Relaxed structures: P-6m2 NbN(10-10) on Fd-3m HfMo2(110)

9 cells of NbN(10-10) on 2 of HfMo2(110), with [1-219] along [1-1-2]; the film is strained by +4.3% and +1.0% in the plane and −1.4% along its normal. The learned potential PET-MAD placed the film on the substrate, for up to three pairs of terminations. DFT then relaxed up to 6 Å on each side of the interface, with the rest of the substrate held and the rest of the film rigid, and the same atoms of each slab alone.

The interface (20 Hf, 40 Mo, 45 N and 45 Nb atoms), relaxed in r2SCAN+rVV10:
150
Lattice="5.3282 7.5353 0 -5.3282 7.5353 0 0 0 38.4" pbc="T T F"
Mo 0.01 6.558 7.066
Mo -2.65 10.391 7.071
Mo 2.678 10.391 7.071
Mo 0.01 14.093 7.066
Hf 0.006 3.778 8.24
Hf -2.658 5.647 8.235
Hf 2.67 5.647 8.235
Mo -3.99 8.474 8.163
Mo -1.328 8.476 8.167
Mo 1.338 8.474 8.163
Mo 4 8.476 8.167
Hf 0.006 11.313 8.24
Mo 0.004 6.57 9.519
Mo -2.661 10.386 9.517
Mo 2.667 10.386 9.517
Mo 0.004 14.105 9.519
Hf 0 1.888 10.835
Hf -2.663 7.538 10.833
Hf 2.665 7.538 10.833
Hf 0 9.423 10.835
Mo -1.331 4.71 10.853
Mo 1.333 4.71 10.854
Mo -1.331 12.246 10.853
Mo 1.333 12.245 10.854
Mo 0 6.593 12.157
Mo -2.664 10.361 12.157
Mo 2.664 10.361 12.157
Mo 0 14.129 12.157
Hf 0 3.768 13.489
Hf -2.664 5.651 13.489
Hf 2.664 5.651 13.489
Mo -3.996 8.477 13.489
Mo -1.332 8.477 13.489
Mo 1.332 8.477 13.489
Mo 3.996 8.477 13.489
Hf 0 11.303 13.489
Mo 0.001 6.59 14.815
Mo -2.662 10.37 14.824
Mo 2.661 10.363 14.816
Mo -0.004 14.118 14.823
Hf -0.037 1.83 16.129
Mo -1.333 4.708 16.134
Hf -2.63 7.586 16.129
Mo 1.317 4.66 16.161
Hf 2.642 7.519 16.169
Hf 0.019 9.432 16.168
Mo -1.333 12.244 16.182
Mo 1.345 12.291 16.16
Mo 0.024 6.563 17.487
Mo -2.689 10.321 17.512
Mo 2.635 10.387 17.486
Mo 0.02 14.164 17.511
Hf -0.129 3.579 18.688
Hf -2.542 5.834 18.688
Hf 2.602 5.575 18.754
Mo 3.817 8.284 18.792
Mo -4.001 8.474 18.804
Mo 1.328 8.474 18.838
Mo -1.163 8.664 18.793
Hf 0.059 11.374 18.752
N 4.209 6.846 20.635
N 0.111 7.739 20.628
N 2.54 9.203 20.628
N -1.56 10.092 20.637
N -0.426 3.496 20.726
N 1.928 5.128 20.679
N -2.252 5.91 20.726
N 0.721 11.813 20.681
N -4.003 8.47 20.786
Nb 1.649 3.029 21.349
Nb -2.518 3.839 21.335
Nb -0.161 5.566 21.336
Nb -4.328 6.377 21.349
Nb -0.733 1.349 21.395
Nb 2.215 7.225 21.392
Nb -1.945 8.056 21.396
Nb 0.434 9.716 21.392
Nb -1.339 12.238 21.386
N 0.458 2.211 23.079
N -1.339 4.703 23.055
N 1.014 6.379 23.057
N -3.137 7.194 23.079
N 3.402 8.055 23.083
N -0.752 8.886 23.083
N 1.636 10.561 23.057
N -2.522 11.393 23.063
N -0.157 13.083 23.063
Nb -1.633 2.616 23.896
Nb 0.732 4.287 23.886
Nb -3.411 5.117 23.885
Nb 3.101 5.958 23.902
Nb -1.046 6.789 23.896
Nb -5.185 7.63 23.901
Nb 1.325 8.47 23.905
Nb -2.822 9.31 23.901
Nb -0.452 10.983 23.902
N -0.451 3.447 25.58
N 1.917 5.121 25.58
N -2.227 5.958 25.58
N 4.285 6.796 25.58
N 0.141 7.633 25.58
N -4.003 8.47 25.58
N 2.509 9.307 25.58
N -1.635 10.145 25.58
N 0.733 11.819 25.58
Nb -0.749 1.354 26.411
Nb 1.619 3.028 26.411
Nb -2.525 3.866 26.411
Nb -0.157 5.54 26.411
Nb -4.301 6.377 26.411
Nb 2.211 7.215 26.411
Nb -1.933 8.052 26.411
Nb 0.435 9.726 26.411
Nb -1.341 12.238 26.411
N 0.434 2.192 28.091
N -1.342 4.704 28.091
N 1.026 6.379 28.091
N -3.118 7.216 28.091
N 3.394 8.053 28.091
N -0.75 8.89 28.091
N 1.618 10.565 28.091
N -2.526 11.402 28.091
N -0.158 13.077 28.091
Nb -1.637 2.61 28.939
Nb 0.731 4.285 28.939
Nb -3.413 5.122 28.939
Nb 3.099 5.959 28.939
Nb -1.045 6.796 28.939
Nb -5.19 7.634 28.939
Nb 1.323 8.471 28.939
Nb -2.822 9.308 28.939
Nb -0.453 10.983 28.939
N -0.453 3.447 30.64
N 1.915 5.122 30.64
N -2.229 5.959 30.64
N 4.283 6.796 30.64
N 0.139 7.634 30.64
N -4.005 8.471 30.64
N 2.507 9.308 30.64
N -1.637 10.146 30.64
N 0.731 11.82 30.64
Nb -0.745 1.357 31.378
Nb 1.623 3.032 31.378
Nb -2.521 3.869 31.378
Nb -0.153 5.543 31.378
Nb -4.298 6.381 31.378
Nb 2.215 7.218 31.378
Nb -1.929 8.055 31.378
Nb 0.439 9.73 31.378
Nb -1.337 12.241 31.378

The strained slab of P-6m2 NbN(10-10) alone (45 N and 45 Nb atoms), relaxed in r2SCAN+rVV10:
90
Lattice="5.3282 7.5353 0 -5.3282 7.5353 0 0 0 24" pbc="T T F"
N -0.457 3.444 6.733
N 1.911 5.118 6.733
N -2.233 5.955 6.733
N 4.279 6.793 6.733
N 0.135 7.63 6.733
N -4.009 8.467 6.733
N 2.503 9.304 6.733
N -1.641 10.142 6.733
N 0.727 11.816 6.733
Nb -0.754 1.351 7.287
Nb 1.614 3.026 7.287
Nb -2.53 3.863 7.287
Nb -0.162 5.537 7.287
Nb -4.306 6.374 7.287
Nb 2.206 7.212 7.287
Nb -1.938 8.049 7.287
Nb 0.43 9.723 7.287
Nb -1.346 12.235 7.287
N 0.431 2.188 9.041
N -1.345 4.7 9.041
N 1.023 6.374 9.041
N -3.122 7.211 9.041
N 3.391 8.049 9.041
N -0.753 8.886 9.041
N 1.615 10.56 9.041
N -2.529 11.398 9.041
N -0.161 13.072 9.041
Nb -1.641 2.606 9.85
Nb 0.727 4.281 9.85
Nb -3.417 5.118 9.85
Nb 3.095 5.955 9.85
Nb -1.049 6.793 9.85
Nb -5.194 7.63 9.85
Nb 1.319 8.467 9.85
Nb -2.825 9.304 9.85
Nb -0.457 10.979 9.85
N -0.457 3.443 11.536
N 1.911 5.118 11.536
N -2.233 5.955 11.536
N 4.279 6.793 11.536
N 0.135 7.63 11.536
N -4.009 8.467 11.536
N 2.503 9.304 11.536
N -1.641 10.141 11.536
N 0.727 11.816 11.536
Nb -0.755 1.351 12.366
Nb 1.613 3.025 12.366
Nb -2.531 3.862 12.366
Nb -0.163 5.537 12.366
Nb -4.307 6.374 12.366
Nb 2.205 7.212 12.366
Nb -1.939 8.049 12.366
Nb 0.429 9.723 12.366
Nb -1.347 12.235 12.366
N 0.428 2.189 14.046
N -1.348 4.701 14.046
N 1.02 6.375 14.046
N -3.124 7.213 14.046
N 3.388 8.05 14.046
N -0.756 8.887 14.046
N 1.612 10.562 14.046
N -2.532 11.399 14.046
N -0.164 13.073 14.046
Nb -1.643 2.607 14.894
Nb 0.725 4.282 14.894
Nb -3.42 5.119 14.894
Nb 3.093 5.956 14.894
Nb -1.051 6.793 14.894
Nb -5.196 7.63 14.894
Nb 1.317 8.468 14.894
Nb -2.827 9.305 14.894
Nb -0.459 10.979 14.894
N -0.459 3.444 16.595
N 1.909 5.119 16.595
N -2.235 5.956 16.595
N 4.277 6.793 16.595
N 0.133 7.631 16.595
N -4.011 8.468 16.595
N 2.501 9.305 16.595
N -1.643 10.142 16.595
N 0.725 11.817 16.595
Nb -0.751 1.354 17.333
Nb 1.617 3.029 17.333
Nb -2.527 3.866 17.333
Nb -0.159 5.54 17.333
Nb -4.303 6.377 17.333
Nb 2.209 7.215 17.333
Nb -1.935 8.052 17.333
Nb 0.433 9.726 17.333
Nb -1.343 12.238 17.333

The interface (20 Hf, 40 Mo, 45 N and 45 Nb atoms), relaxed in r2SCAN+rVV10:
150
Lattice="5.3282 7.5353 0 -5.3282 7.5353 0 0 0 38.4" pbc="T T F"
Mo -2.662 10.275 6.937
Mo 2.666 10.275 6.937
Hf 0.001 3.635 8.028
Hf -2.66 5.571 8.021
Hf 2.668 5.571 8.021
Mo -4.03 8.385 7.962
Mo -1.287 8.388 7.96
Mo 1.298 8.385 7.962
Mo 4.041 8.388 7.96
Hf 0.001 11.17 8.028
Mo 0.006 6.586 9.134
Mo 0.006 14.121 9.134
Mo -2.663 10.345 9.334
Mo 2.665 10.345 9.334
Hf -0.001 1.858 10.615
Mo -1.316 4.734 10.588
Mo 1.316 4.734 10.588
Hf -2.663 7.535 10.575
Hf 2.665 7.535 10.575
Hf -0.001 9.393 10.615
Mo -1.316 12.269 10.588
Mo 1.316 12.269 10.588
Mo -0.002 6.585 11.93
Mo -2.665 10.378 11.93
Mo 2.663 10.378 11.93
Mo -0.002 14.12 11.93
Hf 0 3.768 13.242
Hf -2.664 5.651 13.242
Hf 2.664 5.651 13.242
Mo -3.996 8.477 13.242
Mo -1.332 8.477 13.242
Mo 1.332 8.477 13.242
Mo 3.996 8.477 13.242
Hf 0 11.303 13.242
Mo 2.655 10.371 14.539
Mo -0.012 6.596 14.583
Mo -2.671 10.353 14.553
Mo 0.002 14.134 14.583
Hf 0.001 1.868 15.919
Mo -1.335 4.761 15.907
Mo 1.31 4.77 15.903
Hf 2.663 7.521 15.919
Hf 0.017 9.399 15.934
Mo -1.316 12.278 15.929
Mo 1.305 12.322 15.911
Hf -2.662 7.53 15.975
Mo -2.626 10.311 17.026
Mo 2.674 10.344 16.984
Mo 0.009 6.622 17.335
Mo -0.015 14.182 17.319
Mo -4.048 8.534 18.589
Mo 1.327 8.508 18.648
Hf 0.015 3.899 18.677
Hf 2.553 5.725 18.66
Hf 0.071 11.462 18.705
Hf -2.816 5.788 18.754
Mo -1.196 8.125 18.848
Mo 4.12 8.299 18.754
Mo -2.431 10.381 19.337
Mo 2.864 10.429 19.318
N -1.818 6.871 20.58
N 0.517 8.515 20.65
N 1.176 12.688 20.588
N 4.648 7.752 20.741
N -0.017 4.333 20.774
N 2.358 5.992 20.767
N -3.594 9.325 20.764
N -1.074 11.063 20.753
N 2.93 10.23 21.183
Nb 0.265 6.449 21.382
Nb -3.884 7.279 21.409
Nb -0.901 13.152 21.429
Nb -0.312 2.232 21.51
Nb 1.995 4.001 21.529
Nb -2.082 4.785 21.529
Nb 2.625 8.085 21.477
Nb -1.502 8.947 21.542
Nb 0.862 10.637 21.549
N 1.44 7.273 23.145
N 0.269 13.982 23.14
N 0.847 3.091 23.195
N 3.242 4.788 23.176
N -0.897 5.634 23.161
N -2.695 8.1 23.162
N 3.842 8.922 23.215
N -0.318 9.784 23.2
N 2.023 11.515 23.226
Nb 0.568 0.992 24.007
Nb -1.209 3.515 24.025
Nb 1.15 5.203 24.007
Nb -2.993 6.039 24.004
Nb 3.53 6.855 24.003
Nb -0.61 7.691 24.002
Nb 1.753 9.37 24.024
Nb -2.399 10.217 24.013
Nb -0.034 11.904 24.013
N -0.027 4.354 25.691
N 2.341 6.028 25.691
N -1.803 6.866 25.691
N 4.709 7.703 25.691
N 0.565 8.54 25.691
N -3.579 9.377 25.691
N 2.933 10.215 25.691
N -1.211 11.052 25.691
N 1.157 12.726 25.691
Nb -0.325 2.261 26.521
Nb 2.043 3.936 26.521
Nb -2.101 4.773 26.521
Nb 0.267 6.447 26.521
Nb -3.877 7.285 26.521
Nb 2.635 8.122 26.521
Nb -1.509 8.959 26.521
Nb 0.859 10.634 26.521
Nb -0.917 13.145 26.521
N 0.858 3.1 28.202
N 3.226 4.774 28.202
N -0.918 5.611 28.202
N 1.45 7.286 28.202
N -2.694 8.123 28.202
N 3.818 8.96 28.202
N -0.326 9.798 28.202
N 2.042 11.472 28.202
N 0.266 13.984 28.202
Nb 0.562 1.006 29.049
Nb -1.214 3.517 29.049
Nb 1.154 5.192 29.049
Nb -2.99 6.029 29.049
Nb 3.523 6.866 29.049
Nb -0.622 7.704 29.049
Nb 1.746 9.378 29.049
Nb -2.398 10.215 29.049
Nb -0.03 11.89 29.049
N -0.029 4.355 30.75
N 2.339 6.029 30.75
N -1.805 6.867 30.75
N 4.707 7.704 30.75
N 0.563 8.541 30.75
N -3.581 9.378 30.75
N 2.931 10.216 30.75
N -1.213 11.053 30.75
N 1.155 12.727 30.75
Nb -0.322 2.264 31.488
Nb 2.046 3.939 31.488
Nb -2.098 4.776 31.488
Nb 0.27 6.451 31.488
Nb -3.874 7.288 31.488
Nb 2.639 8.125 31.488
Nb -1.506 8.962 31.488
Nb 0.863 10.637 31.488
Nb -0.914 13.149 31.488

The interface (20 Hf, 40 Mo, 45 N and 45 Nb atoms), relaxed in r2SCAN+rVV10:
150
Lattice="5.3282 7.5353 0 -5.3282 7.5353 0 0 0 38.4" pbc="T T F"
Mo -1.316 4.718 7.243
Mo 1.347 4.705 7.237
Mo 1.347 12.24 7.237
Mo -1.316 12.253 7.243
Hf 0.004 1.958 7.289
Hf -2.664 7.462 7.289
Hf 2.664 7.462 7.289
Hf 0.004 9.494 7.289
Mo 0.002 6.579 8.382
Mo -2.658 10.383 8.376
Mo 2.671 10.383 8.376
Mo 0.002 14.114 8.382
Mo -3.998 8.475 9.746
Mo -1.333 8.481 9.746
Mo 1.33 8.475 9.746
Mo 3.995 8.481 9.746
Hf 0.001 3.805 9.801
Hf -2.665 5.62 9.803
Hf 2.663 5.62 9.803
Hf 0.001 11.34 9.801
Mo -0.001 6.613 11.128
Mo -2.666 10.339 11.127
Mo 2.662 10.339 11.127
Mo -0.001 14.148 11.128
Hf 0 1.884 12.427
Mo -1.332 4.71 12.427
Mo 1.332 4.709 12.427
Hf -2.664 7.535 12.427
Hf 2.664 7.535 12.427
Hf 0 9.419 12.427
Mo -1.332 12.245 12.427
Mo 1.332 12.245 12.427
Mo 0 6.593 13.759
Mo -2.664 10.361 13.759
Mo 2.664 10.361 13.759
Mo 0 14.129 13.759
Hf 0.002 3.727 15.09
Hf -2.637 5.663 15.067
Hf 2.654 5.678 15.088
Mo -3.992 8.462 15.126
Mo -1.329 8.468 15.121
Mo 1.324 8.476 15.122
Mo 3.999 8.467 15.127
Hf -0.022 11.282 15.067
Mo -2.663 10.334 16.333
Mo -0.013 6.616 16.368
Mo 2.693 10.302 16.366
Mo -0.032 14.149 16.377
Mo 1.357 12.234 17.472
Mo -1.425 12.237 17.642
Mo -1.213 4.705 17.653
Mo 1.314 4.726 17.657
Hf 2.66 7.559 18.245
Hf -0.021 1.789 18.251
Hf -2.618 7.476 18.298
Hf -0.041 9.514 18.275
Mo -2.817 10.341 18.819
Mo 0.049 6.763 18.851
Mo 2.486 10.675 18.872
Mo 0.218 13.767 18.876
N -1.258 8.368 20.25
N 1.018 10.108 20.346
N -0.123 1.765 20.432
N -3.641 6.788 20.355
N 2.828 7.578 20.432
N -1.931 4.189 20.509
N -0.689 12.702 20.516
N 0.443 5.932 20.638
N 2.264 3.409 20.662
Nb 0.161 3.837 21.163
Nb 2.546 5.508 21.163
Nb -1.621 6.326 21.184
Nb 4.866 7.231 21.225
Nb 0.773 8.039 21.2
Nb -3.381 8.824 21.185
Nb 3.174 9.645 21.218
Nb -0.988 10.542 21.17
Nb 1.353 12.209 21.157
N -0.984 2.999 22.882
N 1.356 4.671 22.879
N -2.806 5.502 22.871
N 3.696 6.341 22.886
N -0.433 7.194 22.883
N -4.561 8.022 22.887
N 1.953 8.858 22.891
N -2.175 9.67 22.867
N 0.186 11.371 22.868
Nb 1.067 2.575 23.711
Nb -0.715 5.087 23.708
Nb 1.649 6.762 23.715
Nb -2.491 7.599 23.705
Nb 4.021 8.438 23.728
Nb -0.124 9.275 23.705
Nb 2.245 10.952 23.713
Nb -1.9 11.785 23.703
Nb 0.468 13.457 23.713
N -0.122 1.738 25.391
N 2.246 3.413 25.391
N -1.898 4.25 25.391
N 0.47 5.924 25.391
N -3.675 6.762 25.391
N 2.838 7.599 25.391
N -1.306 8.436 25.391
N 1.062 10.111 25.391
N -0.714 12.622 25.391
Nb 0.172 3.832 26.222
Nb 2.54 5.506 26.222
Nb -1.604 6.343 26.222
Nb 4.908 7.181 26.222
Nb 0.764 8.018 26.222
Nb -3.38 8.855 26.222
Nb 3.132 9.692 26.222
Nb -1.012 10.53 26.222
Nb 1.356 12.204 26.222
N -1.014 2.996 27.902
N 1.355 4.67 27.902
N -2.79 5.507 27.902
N 3.723 6.345 27.902
N -0.421 7.182 27.902
N -4.566 8.019 27.902
N 1.947 8.856 27.902
N -2.198 9.694 27.902
N 0.171 11.368 27.902
Nb 1.059 2.576 28.75
Nb -0.717 5.088 28.75
Nb 1.651 6.762 28.75
Nb -2.493 7.6 28.75
Nb 4.019 8.437 28.75
Nb -0.125 9.274 28.75
Nb 2.243 10.949 28.75
Nb -1.901 11.786 28.75
Nb 0.467 13.46 28.75
N -0.124 1.739 30.451
N 2.244 3.414 30.451
N -1.901 4.251 30.451
N 0.467 5.925 30.451
N -3.677 6.763 30.451
N 2.836 7.6 30.451
N -1.309 8.437 30.451
N 1.06 10.112 30.451
N -0.717 12.623 30.451
Nb 0.175 3.835 31.189
Nb 2.543 5.509 31.189
Nb -1.601 6.347 31.189
Nb 4.911 7.184 31.189
Nb 0.767 8.021 31.189
Nb -3.377 8.858 31.189
Nb 3.135 9.696 31.189
Nb -1.009 10.533 31.189
Nb 1.359 12.207 31.189
